Relaxed surfaces of AgSr3BrF3H (Pmmn)

Miller indices refer to the conventional cell with roughly a = 4.1 Å, b = 4.1 Å, c = 21.4 Å. A slab's termination, or an adsorbate's site, needn't be the most stable one. Unless it was free, the lattice is the bulk crystal's, which may come from another functional.

A (001) slab (2 Ag, 2 Br, 6 F, 2 H and 6 Sr atoms), relaxed in r2SCAN:
18
Lattice="4.0715 0 0 0 4.0804 0 0 0 34.7052" pbc="T T F"
Br 1.018 1.02 7.645
Sr 3.054 3.06 9.01
H 3.054 1.02 10.435
F 1.018 3.06 10.445
Sr 1.018 1.02 11.884
F 3.054 1.02 13.325
F 1.018 3.06 13.324
Sr 3.054 3.06 14.74
Ag 1.018 1.02 16.778
Ag 3.054 3.06 17.927
Sr 1.018 1.02 19.966
F 3.054 1.02 21.381
F 1.018 3.06 21.381
Sr 3.054 3.06 22.822
F 3.054 1.02 24.26
H 1.018 3.06 24.27
Sr 1.018 1.02 25.695
Br 3.054 3.06 27.061
